Relaxed structures: I4/mcm W5Si3(100) on R-3m MgCN2(01-12)

1 cell of W5Si3(100) on 3 of MgCN2(01-12), with [001] along [01-1-1]; the film is strained by +2.8% and +1.4% in the plane and −1.2% along its normal. The learned potential PET-MAD placed the film on the substrate, for up to three pairs of terminations. DFT then relaxed up to 6 Å on each side of the interface, with the rest of the substrate held and the rest of the film rigid, and the same atoms of each slab alone.

The interface (21 C, 21 Mg, 42 N, 18 Si and 30 W atoms), relaxed in r2SCAN+rVV10:
132
Lattice="0 5.0642 0 -9.7286 0 0 0 0 46.08" pbc="T T F"
N -8.109 2.479 6.645
N -4.866 2.479 6.645
N -1.623 2.479 6.645
C -8.107 1.314 6.971
C -4.864 1.314 6.971
C -1.621 1.314 6.971
Mg -6.487 3.781 7.084
Mg -3.244 3.781 7.084
Mg -0.001 3.781 7.084
N -8.108 0.133 7.338
N -4.865 0.133 7.338
N -1.622 0.133 7.338
N -6.487 3.556 9.217
N -3.244 3.556 9.217
N -0.001 3.556 9.217
C -6.487 2.411 9.63
C -3.244 2.411 9.63
C -0.001 2.411 9.63
Mg -8.108 4.945 9.579
Mg -4.866 4.945 9.579
Mg -1.623 4.945 9.579
N -6.486 1.263 10.042
N -3.244 1.263 10.042
N -0.001 1.263 10.042
N -8.107 4.582 11.762
N -4.864 4.582 11.762
N -1.621 4.582 11.762
Mg -6.486 0.911 12.215
Mg -3.243 0.911 12.215
Mg 0 0.911 12.215
C -8.107 3.443 12.215
C -4.864 3.443 12.215
C -1.621 3.443 12.215
N -8.107 2.304 12.668
N -4.864 2.304 12.668
N -1.621 2.304 12.668
N -6.486 0.556 14.371
N -3.243 0.556 14.371
N 0 0.556 14.371
Mg -8.107 1.949 14.824
Mg -4.864 1.949 14.824
Mg -1.621 1.949 14.824
C -6.486 4.481 14.824
C -3.243 4.481 14.824
C 0 4.481 14.824
N -6.486 3.343 15.277
N -3.243 3.343 15.277
N 0 3.343 15.277
N -8.107 1.594 16.98
N -4.864 1.594 16.98
N -1.621 1.594 16.98
C -8.107 0.456 17.433
C -4.864 0.456 17.433
C -1.621 0.456 17.433
Mg -6.486 2.988 17.433
Mg -3.243 2.988 17.433
Mg 0 2.988 17.433
N -8.107 4.381 17.887
N -4.864 4.381 17.887
N -1.621 4.381 17.887
N -6.482 2.691 19.623
N -0.015 2.664 19.638
N -3.231 2.621 19.66
C -0.025 1.501 20.014
Mg -1.646 4.047 19.964
Mg -8.083 4.076 20.048
C -6.477 1.547 20.061
C -3.23 1.464 20.064
Mg -4.866 4.043 20.146
N -0.027 0.34 20.395
N -3.232 0.311 20.468
N -6.478 0.41 20.501
N -8.093 3.894 22.218
N -4.858 3.858 22.387
Mg -0.019 0.27 22.543
N -1.694 1.6 22.472
Mg -6.478 0.214 22.724
C -8.152 2.764 22.664
Mg -3.266 0.212 22.784
C -4.869 2.679 22.766
C -1.611 2.758 22.753
N -1.538 3.983 22.995
N -4.882 1.516 23.097
N -8.189 1.595 23.056
W -0.783 4.059 25.149
W -8.998 1.583 25.151
Si -1.709 1.515 25.803
Si -8.063 4.131 25.79
W -7.134 1.55 26.872
W -2.647 4.098 26.863
Si -4.89 0.292 27.231
Si -4.889 2.823 27.219
W -0.022 0.29 27.533
W -0.021 2.825 27.531
W -2.722 1.561 28.169
W -7.057 4.087 28.169
Si -8.108 1.56 29.116
Si -1.671 4.085 29.111
W -5.558 1.561 29.57
W -4.22 4.088 29.567
W -0.783 1.556 30.1
W -8.996 4.091 30.101
Si -3.262 1.553 30.626
Si -6.515 4.088 30.625
W -7.586 1.563 31.513
W -2.194 4.085 31.51
W -4.891 0.29 32.219
Si -0.027 0.29 32.215
W -4.885 2.824 32.215
Si -0.028 2.821 32.218
W -2.194 1.553 32.924
W -7.588 4.092 32.919
Si -6.513 1.564 33.804
Si -3.265 4.083 33.806
W -8.993 1.556 34.318
W -0.786 4.089 34.321
W -4.213 1.557 34.902
W -5.567 4.088 34.899
Si -1.674 1.552 35.31
Si -8.102 4.087 35.306
W -7.043 1.558 36.255
W -2.736 4.089 36.253
W -0.019 0.289 36.883
W -0.022 2.82 36.882
Si -4.89 0.287 37.215
Si -4.887 2.821 37.218
W -2.647 1.552 37.584
W -7.128 4.084 37.58
Si -7.953 1.55 38.609
Si -1.831 4.081 38.607
W -0.653 1.563 39.226
W -9.131 4.097 39.223

The strained slab of I4/mcm W5Si3(100) alone (18 Si and 30 W atoms), relaxed in r2SCAN+rVV10:
48
Lattice="0 5.0642 0 -9.7286 0 0 0 0 28" pbc="T T F"
W -9.066 1.563 7.038
W -0.786 4.094 7.038
Si -1.81 1.559 7.51
Si -8.043 4.093 7.511
W -7.136 1.562 8.664
W -2.717 4.094 8.663
Si -4.927 0.296 9.008
Si -4.927 2.828 9.007
W -0.062 0.295 9.292
W -0.063 2.827 9.292
W -2.743 1.561 9.952
W -7.111 4.094 9.954
Si -8.147 1.563 10.895
Si -1.706 4.093 10.894
W -4.263 4.093 11.35
W -5.591 1.563 11.351
W -0.82 1.561 11.886
W -9.034 4.093 11.886
Si -3.299 1.556 12.409
Si -6.554 4.093 12.409
W -7.623 1.567 13.296
W -2.232 4.089 13.293
W -4.928 0.294 14.002
Si -0.065 0.293 13.998
W -4.923 2.828 13.999
Si -0.066 2.825 14.001
W -2.232 1.556 14.707
W -7.626 4.096 14.703
Si -6.551 1.568 15.588
Si -3.303 4.087 15.59
W -9.031 1.56 16.101
W -0.824 4.093 16.104
W -4.251 1.561 16.685
W -5.605 4.092 16.682
Si -1.712 1.556 17.093
Si -8.14 4.09 17.089
W -7.081 1.562 18.039
W -2.773 4.093 18.037
W -0.056 0.293 18.666
W -0.06 2.824 18.666
Si -4.928 0.291 18.998
Si -4.925 2.825 19.001
W -2.685 1.556 19.368
W -7.166 4.088 19.363
Si -7.99 1.554 20.393
Si -1.869 4.085 20.39
W -0.691 1.567 21.009
W -9.168 4.101 21.006
